Relaxed point defects in Ca2GaSe4 (P21/c)

Each is one defect in a periodic cell, named by the atoms that it adds and removes. Nearby atoms may have rearranged, and its site needn't be the most stable one. Unless it was free, the lattice is the bulk crystal's, which may come from another functional.

Ga in place of one Se atom (Ca32Ga17Se63, charge +3), loosely relaxed in r2SCAN+rVV10:
112
Lattice="0 -11.8541 0 -12.449 0 0.0115 5.0983 0 -18.8845" pbc="T T T"
Ca 3.619 -7.577 -18.691
Se 3.693 -4.597 -18.539
Se 0.273 -1.584 -18.498
Se 3.514 -10.517 -18.355
Se 0.585 -7.535 -18.428
Ca 3.346 -1.639 -18.144
Ca 0.431 -10.549 -18.042
Ca 0.575 -4.567 -17.894
Ga -2.834 -9.835 -17.033
Se -2.706 -7.435 -16.99
Ga -2.882 -3.934 -17.013
Ga -5.276 -0.969 -16.972
Ga -5.04 -7.006 -16.835
Se -2.96 -1.538 -16.808
Se -5.16 -10.409 -16.501
Se -5.187 -4.605 -16.485
Se 3.851 -7.609 -15.825
Se -7.224 -1.587 -15.788
Ca -8.065 -4.468 -15.612
Ca 4.176 -10.669 -15.478
Se 1.925 -2.879 -15.548
Se -1.224 -10.391 -15.351
Se 1.772 -0.499 -15.365
Se 1.916 -6.263 -15.297
Se -1.314 -4.513 -15.3
Ga -6.163 -7.516 -14.671
Ca -0.868 -7.476 -14.71
Ca -0.855 -1.592 -14.654
Ca -3.839 -10.462 -13.654
Ca -3.848 -4.457 -13.628
Se -6.649 -11.438 -13.27
Se -6.646 -3.546 -13.272
Se -3.383 -7.435 -13.17
Se -3.463 -1.513 -13.011
Ca 3.16 -1.637 -12.926
Se -6.631 -9.054 -12.778
Se -6.742 -5.925 -12.805
Ca 3.059 -7.363 -12.735
Se 2.44 -10.316 -12.637
Se 2.48 -4.481 -12.293
Se 0.312 -7.489 -11.795
Se 0.379 -1.555 -11.744
Se -1.871 -10.406 -11.461
Ga 0.471 -9.891 -11.386
Se -1.861 -4.461 -11.421
Ga -1.965 -6.846 -11.329
Ga -1.927 -0.943 -11.288
Ga 0.485 -3.937 -11.213
Ca -5.36 -1.529 -10.432
Ca -5.363 -7.453 -10.315
Ca -8.496 -10.435 -10.042
Se -8.4 -1.539 -9.964
Se -5.288 -10.407 -9.9
Se -8.498 -7.469 -9.857
Ca -8.471 -4.504 -9.86
Se -5.299 -4.463 -9.875
Se 0.989 -10.314 -9.055
Se -2.532 -7.392 -9.11
Se -2.504 -1.459 -9.055
Se 0.882 -4.36 -8.862
Ca 0.574 -7.36 -8.648
Ca 0.529 -1.393 -8.597
Ca -2.23 -10.324 -8.427
Ca -2.24 -4.401 -8.401
Ga -5.68 -10.892 -7.625
Ga -5.666 -4.937 -7.585
Ga -8.058 -7.875 -7.489
Ga -8.02 -1.908 -7.546
Se -5.696 -1.419 -7.405
Se -5.742 -7.324 -7.344
Se -7.944 -10.25 -7.024
Se -7.914 -4.278 -6.954
Se -10.05 -7.291 -6.41
Se -10.009 -1.369 -6.432
Se -0.877 -8.61 -6.095
Se -0.848 -6.208 -6.082
Se -4.096 -10.3 -5.97
Se -0.812 -0.12 -6.045
Se -4.054 -4.375 -5.935
Se -0.869 -2.519 -5.939
Ca -10.652 -10.302 -5.848
Ca -10.666 -4.338 -5.818
Ca -3.523 -7.345 -5.345
Ca -3.516 -1.358 -5.304
Ca -6.504 -10.293 -4.164
Ca -6.492 -4.367 -4.13
Ca 0.677 -7.355 -3.721
Ca 0.663 -1.378 -3.573
Se -5.919 -7.38 -3.468
Se -5.935 -1.439 -3.535
Se -9.139 -11.498 -3.43
Se -9.201 -9.097 -3.379
Se -9.142 -5.617 -3.379
Se -9.175 -3.213 -3.361
Se 0.059 -4.367 -3.086
Se 0.042 -10.244 -2.919
Se -2.075 -7.275 -2.617
Se -2.043 -1.433 -2.338
Se -4.238 -10.367 -2.127
Ga -1.969 -4.901 -2.043
Se -4.298 -4.428 -2.049
Ga -1.935 -10.919 -1.878
Ga -4.291 -7.988 -1.855
Ga -4.354 -2.038 -1.877
Ca -7.806 -7.381 -1.096
Ca -7.761 -1.497 -1.003
Ca -10.491 -10.355 -0.766
Ca -10.643 -4.429 -0.74
Se -7.465 -10.405 -0.398
Se -7.507 -4.462 -0.366
Se -10.898 -1.436 -0.398
Se -10.909 -7.429 -0.201

Ga in place of one Se atom (Ca32Ga17Se63, charge -1), relaxed in r2SCAN+rVV10:
112
Lattice="0 -11.8541 0 -12.449 0 0.0115 5.0983 0 -18.8845" pbc="T T T"
Se -6.181 -7.348 -18.791
Se 3.705 -10.457 -18.541
Se 0.307 -7.416 -18.461
Se 3.689 -4.431 -18.484
Se 0.179 -1.518 -18.475
Ca 3.144 -1.494 -18.022
Ca 3.291 -7.481 -17.94
Ca 0.616 -10.438 -17.796
Ca 0.752 -4.464 -17.641
Ga -5.293 -0.949 -17.19
Ga -2.875 -9.793 -17.074
Se -2.795 -7.402 -16.997
Ga -2.915 -3.917 -17.04
Se -3 -1.516 -16.895
Ga -5.139 -6.982 -16.654
Se -5.197 -10.423 -16.55
Se -5.21 -4.529 -16.399
Se -7.235 -1.587 -16.101
Se 2.206 -9.105 -15.58
Se 2.269 -6.061 -15.563
Se 1.953 -2.776 -15.485
Se 1.949 -0.067 -15.526
Se -1.328 -10.399 -15.384
Se -1.323 -4.473 -15.379
Ca -7.879 -10.775 -15.215
Ca -7.993 -4.202 -15.166
Ca -0.374 -7.491 -15.104
Ca -0.653 -1.514 -14.904
Ga -5.645 -7.457 -14.301
Ca -3.92 -10.608 -13.709
Ca -3.95 -4.344 -13.635
Se -3.206 -7.486 -13.383
Se -3.197 -1.546 -13.191
Ca 3.161 -7.524 -13.119
Se -6.604 -9.222 -13.005
Ca 3.061 -1.543 -12.984
Se -6.663 -5.744 -12.947
Se -6.607 -2.792 -12.797
Se -6.61 -0.32 -12.809
Se 2.539 -4.546 -12.376
Se 2.548 -10.475 -12.326
Se 0.394 -7.544 -11.862
Se 0.448 -1.581 -11.688
Se -1.822 -10.417 -11.532
Se -1.799 -4.485 -11.54
Ga -1.891 -6.863 -11.446
Ga -1.85 -0.949 -11.363
Ga 0.527 -9.921 -11.303
Ga 0.567 -3.973 -11.274
Ca -5.394 -7.458 -10.536
Ca -5.321 -1.536 -10.393
Ca -8.043 -10.489 -10.216
Ca -8.083 -4.442 -10.222
Se -8.371 -7.469 -9.989
Se -5.074 -10.399 -9.816
Se -5.093 -4.483 -9.808
Se -8.508 -1.535 -9.795
Se -2.51 -7.406 -9.231
Se -2.453 -1.471 -9.128
Se 0.769 -10.314 -8.921
Se 0.836 -4.397 -8.918
Ca 0.522 -7.346 -8.707
Ca 0.618 -1.444 -8.59
Ca -2.246 -10.336 -8.487
Ca -2.239 -4.405 -8.497
Ga -5.644 -10.912 -7.563
Ga -8.051 -7.887 -7.64
Ga -5.649 -5.004 -7.556
Ga -8.042 -1.967 -7.489
Se -5.705 -7.385 -7.395
Se -5.696 -1.446 -7.349
Se -7.925 -10.26 -7.154
Se -7.933 -4.365 -7.104
Se -10.06 -7.38 -6.515
Se -9.993 -1.372 -6.291
Se -0.963 -8.51 -6.063
Se -0.888 -6.11 -6.142
Se -0.895 -2.689 -6.062
Ca -10.717 -10.296 -6
Se -0.853 -0.292 -5.981
Se -4.068 -10.334 -5.883
Ca -10.647 -4.429 -5.879
Se -4.119 -4.398 -5.854
Ca -3.531 -7.31 -5.251
Ca -3.518 -1.441 -5.241
Ca -6.426 -10.282 -4.066
Ca -6.541 -4.414 -4.062
Ca 0.552 -7.33 -3.729
Se -9.166 -11.118 -3.633
Ca 0.653 -1.453 -3.588
Se -5.911 -7.388 -3.49
Se -9.22 -3.319 -3.524
Se -5.997 -1.437 -3.513
Se -9.197 -5.736 -3.417
Se -0.042 -10.292 -3.167
Se -9.401 -8.786 -3.041
Se 0.023 -4.398 -3.045
Se -2.124 -1.427 -2.395
Se -2.06 -7.293 -2.344
Se -4.285 -10.356 -1.996
Se -4.333 -4.42 -1.961
Ga -1.947 -10.89 -1.943
Ga -1.971 -4.897 -1.882
Ga -4.304 -7.977 -1.825
Ga -4.402 -2.038 -1.832
Ca -7.708 -7.346 -1.025
Ca -7.806 -1.447 -1.029
Ca -10.776 -10.195 -0.758
Se -10.765 -1.357 -0.665
Ca -10.827 -4.425 -0.593
Se -7.558 -10.368 -0.434
Se -7.742 -4.419 -0.44

Ga in place of one Se atom (Ca32Ga17Se63, charge -3), relaxed in r2SCAN+rVV10:
112
Lattice="0 -11.8541 0 -12.449 0 0.0115 5.0983 0 -18.8845" pbc="T T T"
Se -6.18 -7.317 -18.735
Se 0.354 -7.416 -18.467
Se 3.679 -4.424 -18.502
Se 0.22 -1.51 -18.492
Se 3.763 -10.462 -18.408
Ca 3.156 -1.547 -17.997
Ca 3.334 -7.373 -17.949
Ca 0.624 -4.467 -17.824
Ca 0.79 -10.422 -17.609
Ga -5.254 -0.938 -17.205
Ga -2.812 -9.804 -17.065
Se -2.751 -7.407 -16.997
Ga -2.869 -3.883 -16.992
Se -2.945 -1.492 -16.878
Ga -5.099 -7.004 -16.635
Se -5.139 -10.425 -16.507
Se -5.143 -4.531 -16.417
Se -7.199 -1.553 -16.106
Se 2.328 -8.781 -15.585
Se 2.177 -5.789 -15.556
Se 1.985 -3.086 -15.529
Se 1.917 -0.321 -15.488
Se -1.27 -10.39 -15.359
Se -1.328 -4.483 -15.313
Ca -8.038 -10.756 -15.214
Ca -7.821 -4.181 -15.218
Ca -0.38 -7.453 -15.052
Ca -0.635 -1.574 -14.845
Ga -5.626 -7.468 -14.295
Ca -3.932 -10.615 -13.682
Ca -3.949 -4.357 -13.594
Se -3.216 -7.485 -13.372
Se -3.208 -1.556 -13.217
Ca 3.159 -7.452 -13.066
Se -6.616 -9.231 -13.026
Se -6.675 -5.75 -12.978
Ca 3.035 -1.597 -12.976
Se -6.622 -2.793 -12.81
Se -6.636 -0.327 -12.831
Se 2.515 -10.475 -12.429
Se 2.516 -4.534 -12.33
Se 0.34 -7.54 -11.923
Se 0.411 -1.602 -11.673
Se -1.847 -10.427 -11.535
Se -1.85 -4.492 -11.455
Ga 0.514 -9.908 -11.355
Ga -1.919 -6.869 -11.401
Ga -1.887 -0.957 -11.362
Ga 0.526 -3.989 -11.227
Ca -5.44 -7.465 -10.491
Ca -5.403 -1.561 -10.359
Ca -8.06 -10.506 -10.324
Ca -8.256 -4.477 -10.06
Se -8.386 -7.475 -10.027
Se -5.101 -10.421 -9.827
Se -5.227 -4.502 -9.809
Se -8.502 -1.556 -9.797
Se -2.61 -7.427 -9.217
Se -2.546 -1.504 -9.156
Se 0.775 -10.309 -9.014
Se 0.871 -4.424 -8.904
Ca -2.245 -10.377 -8.432
Ca 0.28 -7.392 -8.384
Ca 0.438 -1.441 -8.435
Ca -2.196 -4.401 -8.306
Ga -8.109 -7.944 -7.679
Ga -5.745 -10.922 -7.582
Ga -5.733 -5.016 -7.55
Ga -8.089 -1.972 -7.47
Se -8.051 -10.325 -7.362
Se -5.778 -7.402 -7.376
Se -5.741 -1.456 -7.331
Se -8.008 -4.36 -7.01
Se -10.043 -7.383 -6.461
Se -10.025 -1.343 -6.267
Se -0.908 -11.837 -6.111
Ca -10.793 -10.312 -6.089
Se -0.966 -8.968 -6.121
Se -0.91 -5.906 -6.111
Se -0.909 -2.764 -6.081
Se -4.184 -10.329 -5.912
Se -4.175 -4.409 -5.888
Ca -10.822 -4.397 -5.815
Ca -3.364 -7.363 -5.415
Ca -3.408 -1.41 -5.337
Ca -6.543 -4.405 -4.093
Ca 0.453 -7.414 -3.979
Ca -6.265 -10.313 -3.904
Ca 0.545 -1.449 -3.769
Se -9.087 -10.795 -3.708
Se -5.795 -7.41 -3.51
Se -5.935 -1.434 -3.519
Se -9.179 -3.265 -3.427
Se -9.137 -5.712 -3.33
Se 0.086 -10.365 -3.017
Se 0.113 -4.392 -3.027
Se -9.464 -8.563 -2.872
Se -1.954 -7.318 -2.274
Se -2.066 -1.428 -2.33
Se -4.256 -4.428 -2.047
Se -4.174 -10.364 -1.867
Ga -1.887 -4.904 -1.917
Ga -1.835 -10.903 -1.832
Ga -4.207 -7.979 -1.833
Ga -4.346 -2.045 -1.849
Ca -7.547 -7.318 -1.027
Ca -7.727 -1.457 -1.019
Ca -10.681 -10.155 -0.682
Ca -10.644 -4.431 -0.694
Se -10.664 -1.342 -0.666
Se -7.513 -10.368 -0.438
Se -7.536 -4.41 -0.366

Se in place of one Ca atom (Ca31Ga16Se65, charge +2), loosely relaxed in r2SCAN+rVV10:
112
Lattice="0 -11.8541 0 -12.449 0 0.0115 5.0983 0 -18.8845" pbc="T T T"
Se 0.251 -7.424 -18.57
Se 0.324 -1.483 -18.498
Se 3.51 -10.511 -18.329
Se 3.635 -4.559 -18.331
Ca 3.368 -1.593 -18.247
Ca 3.211 -7.569 -18.063
Ca 0.487 -10.367 -17.997
Ca 0.487 -4.508 -17.923
Ga -5.157 -0.889 -17.161
Ga -5.133 -6.865 -17.063
Ga -2.827 -9.878 -17
Ga -2.908 -3.879 -16.993
Se -2.887 -1.491 -16.878
Se -2.857 -7.467 -16.814
Se -5.152 -10.41 -16.598
Se -5.21 -4.492 -16.518
Se -7.105 -1.658 -15.982
Se -7.176 -7.426 -15.94
Se 1.887 -8.516 -15.496
Se 1.992 -2.574 -15.544
Se 1.754 -6.124 -15.443
Se -1.287 -10.469 -15.264
Se -1.405 -4.458 -15.25
Ca -8.069 -4.545 -15.226
Se -7.683 -11.317 -14.934
Se 2.259 -0.29 -14.891
Ca -0.811 -7.476 -14.645
Ca -0.978 -1.618 -14.6
Se -6.927 -8.744 -14.007
Ca -3.954 -10.408 -13.644
Ca -4.012 -4.52 -13.576
Se -3.5 -7.481 -12.973
Se -3.489 -1.492 -12.991
Ca 3.016 -7.435 -12.944
Se -6.748 -5.691 -12.836
Se -6.675 -3.271 -12.831
Se -6.794 -11.544 -12.749
Ca 3.167 -1.717 -12.57
Se 2.411 -10.384 -12.437
Se 2.434 -4.545 -12.339
Se 0.333 -7.494 -11.712
Se 0.334 -1.582 -11.748
Se -1.901 -10.403 -11.42
Se -1.879 -4.489 -11.444
Ga 0.431 -9.892 -11.284
Ga -1.959 -6.876 -11.264
Ga -1.95 -0.932 -11.264
Ga 0.456 -3.979 -11.226
Ca -5.308 -7.443 -10.404
Ca -5.324 -1.656 -10.417
Ca -8.123 -4.576 -10.161
Se -5.359 -10.476 -10.082
Ca -8.48 -10.491 -10.004
Se -8.342 -7.543 -9.993
Se -5.082 -4.512 -9.807
Se -8.444 -1.596 -9.811
Se -2.477 -7.419 -9.018
Se -2.47 -1.461 -9.025
Se 0.961 -10.324 -8.95
Se 0.835 -4.388 -8.88
Ca 0.558 -7.346 -8.599
Ca 0.591 -1.448 -8.567
Ca -2.08 -10.346 -8.375
Ca -2.203 -4.405 -8.401
Ga -5.656 -10.941 -7.74
Ga -8.002 -7.9 -7.603
Ga -5.59 -5.003 -7.549
Ga -7.989 -1.997 -7.456
Se -5.675 -7.388 -7.398
Se -5.665 -1.455 -7.407
Se -7.885 -10.277 -7.067
Se -7.874 -4.379 -7.061
Se -9.968 -7.328 -6.47
Se -9.975 -1.405 -6.366
Se -4.044 -10.322 -6.104
Se -0.805 -8.594 -5.964
Se -0.765 -6.192 -5.958
Se -0.751 -0.168 -6.013
Se -3.992 -4.402 -5.909
Se -0.829 -2.568 -5.939
Ca -10.588 -10.285 -5.813
Ca -10.591 -4.398 -5.826
Ca -3.445 -7.354 -5.341
Ca -3.454 -1.366 -5.312
Ca -6.418 -10.262 -4.225
Ca -6.407 -4.375 -4.13
Se -5.845 -7.342 -3.59
Ca 0.721 -1.39 -3.575
Se -9.032 -11.467 -3.465
Ca 0.701 -7.339 -3.546
Se -5.859 -1.431 -3.545
Se -9.092 -9.067 -3.397
Se -9.053 -5.624 -3.425
Se -9.09 -3.225 -3.44
Se 0.083 -4.336 -2.999
Se 0.099 -10.271 -2.948
Se -1.99 -1.362 -2.374
Se -1.965 -7.315 -2.27
Se -4.201 -10.309 -2.17
Se -4.187 -4.384 -2.04
Ga -4.273 -7.934 -1.926
Ga -4.264 -1.995 -1.876
Ga -1.879 -10.839 -1.808
Ga -1.857 -4.936 -1.819
Ca -7.673 -7.347 -1.029
Ca -7.657 -1.424 -1.046
Ca -10.428 -10.275 -0.833
Ca -10.463 -4.382 -0.841
Se -10.778 -7.318 -0.453
Se -10.767 -1.408 -0.539
Se -7.416 -10.34 -0.379
Se -7.459 -4.413 -0.347

Se in place of one Ca atom (Ca31Ga16Se65, charge +4), relaxed in r2SCAN+rVV10:
112
Lattice="0 -11.8541 0 -12.449 0 0.0115 5.0983 0 -18.8845" pbc="T T T"
Ca 4.125 -1.646 -18.669
Se 0.388 -7.382 -18.599
Se 3.769 -10.556 -18.521
Se 0.373 -1.49 -18.415
Ca 3.551 -7.568 -18.289
Se 3.556 -4.524 -18.231
Ca 0.54 -10.204 -17.899
Ca 0.515 -4.596 -17.74
Ga -5.046 -0.768 -17.079
Ga -2.812 -9.84 -16.946
Se -2.77 -7.406 -16.851
Ga -5.046 -6.811 -16.896
Ga -2.867 -3.84 -16.917
Se -2.787 -1.439 -16.874
Se 2.043 -0.861 -16.749
Se -5.135 -10.319 -16.487
Se -5.2 -4.424 -16.484
Se 2.459 -8.692 -15.881
Se -6.935 -1.769 -15.938
Se 1.677 -6.495 -15.368
Ca 3.914 -4.455 -15.277
Se -1.223 -10.355 -15.226
Se -6.881 -7.193 -15.23
Se -1.417 -4.431 -15.132
Se 1.666 -2.587 -15.142
Se -7.93 -11.761 -14.876
Ca -0.996 -7.427 -14.498
Ca -1.04 -1.482 -14.468
Ca -4.012 -10.39 -13.552
Se -6.805 -8.934 -13.559
Ca -3.959 -4.446 -13.511
Ca 2.952 -7.665 -12.975
Se -6.788 -5.689 -13.033
Se -6.781 -3.327 -13.019
Se -3.536 -7.436 -12.925
Se -3.555 -1.493 -12.923
Se -6.823 -11.619 -12.732
Ca 3.048 -1.536 -12.685
Se 2.224 -10.523 -12.567
Se 2.322 -4.516 -12.506
Se 0.292 -7.518 -11.665
Se 0.267 -1.565 -11.646
Se -1.964 -10.391 -11.344
Ga 0.381 -9.93 -11.256
Se -1.933 -4.478 -11.344
Ga 0.395 -3.957 -11.266
Ga -1.992 -6.87 -11.202
Ga -2.024 -0.924 -11.186
Ca -5.367 -7.521 -10.409
Ca -5.398 -1.638 -10.381
Ca -8.586 -10.506 -10.095
Se -5.457 -10.485 -10.112
Se -8.44 -7.532 -10.044
Ca -8.545 -4.566 -9.988
Se -5.381 -4.545 -9.97
Se -8.535 -1.617 -9.84
Se -2.516 -7.42 -8.968
Se 0.972 -4.409 -8.956
Se -2.535 -1.478 -8.958
Se 0.957 -10.33 -8.92
Ca 0.553 -7.362 -8.584
Ca 0.617 -1.452 -8.552
Ca -2.053 -10.357 -8.327
Ca -2.12 -4.407 -8.34
Ga -5.684 -10.917 -7.753
Ga -5.648 -5.007 -7.662
Ga -8.059 -7.891 -7.637
Ga -8.027 -1.992 -7.475
Se -5.738 -7.389 -7.444
Se -5.722 -1.433 -7.397
Se -7.917 -10.256 -7.11
Se -7.891 -4.363 -7.006
Se -9.984 -7.3 -6.448
Se -9.963 -1.376 -6.311
Se -4.052 -10.309 -6.117
Se -0.763 -6.082 -5.976
Se -4.051 -4.376 -6.017
Se -0.811 -2.653 -5.976
Se -0.756 -0.253 -5.966
Se -0.807 -8.483 -5.916
Ca -10.593 -10.241 -5.821
Ca -10.604 -4.384 -5.848
Ca -3.469 -7.302 -5.456
Ca -3.468 -1.386 -5.406
Ca -6.383 -10.196 -4.235
Ca -6.382 -4.376 -4.138
Se -5.781 -7.307 -3.605
Ca 0.76 -7.302 -3.601
Ca 0.827 -1.39 -3.629
Se -8.985 -11.378 -3.495
Se -9.067 -3.284 -3.466
Se -5.799 -1.416 -3.424
Se -9.064 -8.984 -3.271
Se -9.043 -5.678 -3.251
Se 0.17 -10.252 -3.06
Se 0.134 -4.28 -2.835
Se -1.95 -1.317 -2.55
Se -1.91 -7.282 -2.355
Se -4.184 -10.303 -2.121
Ga -1.849 -10.793 -1.969
Ga -4.197 -7.925 -1.96
Se -4.174 -4.396 -1.958
Ga -4.108 -2.038 -1.884
Ga -1.852 -4.933 -1.789
Ca -7.758 -1.339 -1.14
Ca -7.499 -7.33 -1.011
Ca -10.489 -10.196 -0.772
Ca -10.34 -4.435 -0.756
Se -10.642 -1.373 -0.501
Se -7.39 -10.313 -0.325
Se -7.344 -4.321 -0.271
Se -11.032 -7.314 -0.158

Se in place of one Ca atom (Ca31Ga16Se65, charge -2), loosely relaxed in r2SCAN+rVV10:
112
Lattice="0 -11.8541 0 -12.449 0 0.0115 5.0983 0 -18.8845" pbc="T T T"
Se 0.09 -7.429 -18.52
Se 0.077 -1.514 -18.506
Se 3.28 -10.44 -18.318
Se 3.348 -4.512 -18.303
Ca 3.039 -7.459 -17.982
Ca 3.017 -1.554 -17.977
Ca 0.27 -10.418 -17.889
Ca 0.303 -4.5 -17.836
Ga -5.514 -0.941 -17.209
Se -5.479 -10.399 -17.093
Ga -5.487 -6.939 -17.102
Ga -3.134 -9.862 -17.04
Ga -3.121 -3.887 -17.011
Se -3.202 -1.501 -16.856
Se -3.164 -7.461 -16.841
Se -5.423 -4.537 -16.74
Se -7.423 -7.535 -15.908
Se -7.405 -1.51 -15.939
Ca -8.05 -10.443 -15.47
Se -1.49 -10.443 -15.475
Se 1.722 -8.644 -15.392
Se 1.654 -6.242 -15.389
Se 1.736 -2.78 -15.431
Ca -7.979 -4.502 -15.251
Se -1.559 -4.482 -15.341
Se 1.665 -0.379 -15.345
Ca -1.027 -7.587 -14.696
Ca -1.054 -1.492 -14.729
Se -5.674 -10.463 -13.676
Ca -3.871 -4.51 -13.401
Ca 3.192 -7.438 -13.025
Ca 3.178 -1.6 -13.023
Se -3.3 -7.405 -12.892
Se -6.569 -5.745 -12.869
Se -6.546 -3.269 -12.87
Se -3.312 -1.613 -12.903
Se 2.639 -10.461 -12.444
Se -6.657 -8.725 -12.443
Se 2.63 -4.539 -12.399
Se -6.686 -0.324 -12.441
Se 0.58 -7.521 -11.687
Se 0.583 -1.564 -11.661
Se -1.643 -10.397 -11.596
Se -1.605 -4.471 -11.417
Ga 0.655 -9.937 -11.296
Ga -1.698 -6.852 -11.283
Ga -1.728 -0.903 -11.327
Ga 0.705 -3.941 -11.224
Ca -5.007 -7.457 -10.399
Ca -7.792 -4.491 -10.358
Ca -4.999 -1.538 -10.385
Ca -7.895 -10.43 -10.282
Se -8.243 -7.423 -9.929
Se -8.272 -1.575 -9.894
Se -4.805 -10.404 -9.774
Se -4.815 -4.471 -9.788
Se -2.217 -7.372 -9.008
Se -2.205 -1.435 -9.037
Se 1.073 -10.322 -8.915
Se 1.059 -4.39 -8.874
Ca 0.785 -7.357 -8.671
Ca 0.793 -1.423 -8.626
Ca -2.01 -10.323 -8.517
Ca -1.985 -4.383 -8.397
Ga -5.41 -10.904 -7.567
Ga -7.847 -7.879 -7.62
Ga -5.416 -4.992 -7.558
Ga -7.849 -1.976 -7.581
Se -5.502 -7.369 -7.369
Se -5.513 -1.436 -7.35
Se -7.717 -10.266 -7.126
Se -7.709 -4.363 -7.122
Se -9.819 -7.326 -6.481
Se -9.809 -1.415 -6.42
Ca -10.476 -10.291 -6.003
Se -0.689 -8.535 -5.952
Se -0.637 -6.134 -5.958
Ca -10.456 -4.403 -5.971
Se -0.701 -2.644 -5.959
Se -0.656 -0.242 -5.964
Se -3.892 -10.334 -5.832
Se -3.898 -4.407 -5.834
Ca -3.35 -7.35 -5.257
Ca -3.364 -1.41 -5.248
Ca -6.437 -10.28 -4.198
Ca -6.445 -4.381 -4.188
Se -9.118 -11.486 -3.59
Se -5.892 -7.36 -3.585
Se -5.917 -1.442 -3.569
Se -9.167 -9.081 -3.537
Ca 0.62 -7.331 -3.501
Se -9.119 -5.632 -3.468
Se -9.16 -3.232 -3.534
Ca 0.624 -1.431 -3.53
Se -0.081 -10.287 -3.01
Se -0.051 -4.361 -2.961
Se -2.097 -1.397 -2.251
Se -2.088 -7.312 -2.246
Se -4.326 -10.339 -2.064
Se -4.332 -4.414 -2.032
Ga -4.384 -7.961 -1.861
Ga -1.995 -10.855 -1.797
Ga -1.989 -4.92 -1.77
Ga -4.396 -2.037 -1.849
Ca -10.436 -10.327 -1.078
Ca -7.799 -7.35 -1.003
Ca -7.79 -1.416 -1.022
Ca -10.507 -4.418 -0.905
Se -10.819 -1.468 -0.673
Se -10.847 -7.361 -0.59
Se -7.528 -10.32 -0.441
Se -7.561 -4.399 -0.371

Se in place of one Ca atom (Ca31Ga16Se65, charge -4), loosely relaxed in r2SCAN+rVV10:
112
Lattice="0 -11.8541 0 -12.449 0 0.0115 5.0983 0 -18.8845" pbc="T T T"
Se 0.124 -7.438 -18.5
Se 0.126 -1.526 -18.498
Se 3.283 -10.446 -18.324
Se 3.35 -4.525 -18.293
Ca 3.091 -7.466 -18.011
Ca 3.094 -1.566 -18.028
Ca 0.287 -10.435 -17.905
Ca 0.325 -4.502 -17.864
Se -5.475 -10.402 -17.18
Ga -5.516 -0.947 -17.218
Ga -3.128 -9.865 -17.081
Ga -5.492 -6.925 -17.103
Ga -3.111 -3.886 -17.048
Se -3.166 -7.466 -16.864
Se -3.192 -1.501 -16.918
Se -5.412 -4.527 -16.761
Se -7.422 -7.526 -15.882
Se -7.401 -1.492 -15.91
Ca -8.038 -10.434 -15.532
Se -1.496 -10.439 -15.489
Se 1.736 -8.644 -15.381
Se 1.663 -6.244 -15.378
Se -1.554 -4.476 -15.359
Se 1.76 -2.771 -15.428
Ca -7.957 -4.488 -15.274
Se 1.678 -0.374 -15.335
Ca -1.028 -7.581 -14.753
Ca -1.057 -1.488 -14.804
Se -5.668 -10.445 -13.748
Ca -3.854 -4.504 -13.422
Ca 3.212 -7.437 -13.021
Ca 3.201 -1.586 -13.014
Se -3.282 -7.398 -12.908
Se -6.546 -5.738 -12.878
Se -6.52 -3.264 -12.887
Se -3.287 -1.612 -12.923
Se 2.636 -10.451 -12.423
Se -6.636 -8.735 -12.435
Se 2.637 -4.53 -12.386
Se -6.656 -0.29 -12.448
Se 0.589 -7.522 -11.665
Se -1.646 -10.389 -11.583
Se 0.596 -1.562 -11.637
Se -1.606 -4.46 -11.417
Ga -1.689 -6.84 -11.29
Ga -1.718 -0.896 -11.335
Ga 0.658 -9.94 -11.247
Ga 0.715 -3.941 -11.184
Ca -5 -7.457 -10.396
Ca -7.755 -4.49 -10.374
Ca -5.004 -1.529 -10.384
Ca -7.878 -10.43 -10.274
Se -8.155 -7.423 -9.976
Se -8.172 -1.572 -9.959
Se -4.808 -4.469 -9.768
Se -4.817 -10.398 -9.728
Se -2.254 -1.434 -9.052
Se -2.26 -7.367 -9.026
Se 1.044 -10.316 -8.882
Se 1.012 -4.389 -8.843
Ca 0.696 -7.363 -8.645
Ca 0.696 -1.415 -8.603
Ca -2.025 -10.322 -8.467
Ca -2.009 -4.378 -8.362
Ga -7.858 -7.88 -7.633
Ga -7.865 -1.971 -7.608
Ga -5.44 -10.902 -7.513
Ga -5.45 -4.99 -7.533
Se -5.517 -7.369 -7.36
Se -5.529 -1.439 -7.344
Se -7.748 -4.364 -7.178
Se -7.753 -10.266 -7.144
Se -9.851 -7.315 -6.573
Se -9.848 -1.408 -6.526
Se -0.709 -8.543 -5.969
Se -0.723 -2.635 -5.952
Se -0.671 -0.229 -5.961
Se -0.663 -6.136 -5.947
Se -3.955 -10.33 -5.769
Ca -10.394 -4.406 -5.798
Se -3.952 -4.408 -5.802
Ca -10.39 -10.28 -5.749
Ca -3.366 -7.357 -5.229
Ca -3.374 -1.406 -5.217
Ca -6.601 -4.397 -4.081
Ca -6.65 -10.28 -4.042
Se -5.851 -7.363 -3.57
Se -5.873 -1.458 -3.569
Se -9.138 -11.738 -3.483
Se -9.173 -8.712 -3.463
Ca 0.664 -7.319 -3.487
Ca 0.79 -1.421 -3.545
Se -9.149 -5.908 -3.443
Se -9.172 -3.084 -3.449
Se -0.086 -10.277 -3.017
Se -0.069 -4.358 -2.982
Se -2.064 -1.405 -2.266
Se -2.073 -7.326 -2.235
Se -4.325 -10.352 -2.063
Se -4.322 -4.424 -2.033
Ga -1.992 -10.87 -1.812
Ga -4.368 -7.973 -1.845
Ga -1.983 -4.933 -1.774
Ga -4.368 -2.038 -1.849
Ca -10.331 -10.318 -1.226
Ca -7.917 -1.44 -1.226
Ca -7.859 -7.365 -1.097
Ca -10.404 -4.44 -1.063
Se -10.955 -1.518 -0.618
Se -10.933 -7.356 -0.541
Se -7.474 -10.336 -0.449
Se -7.509 -4.424 -0.378
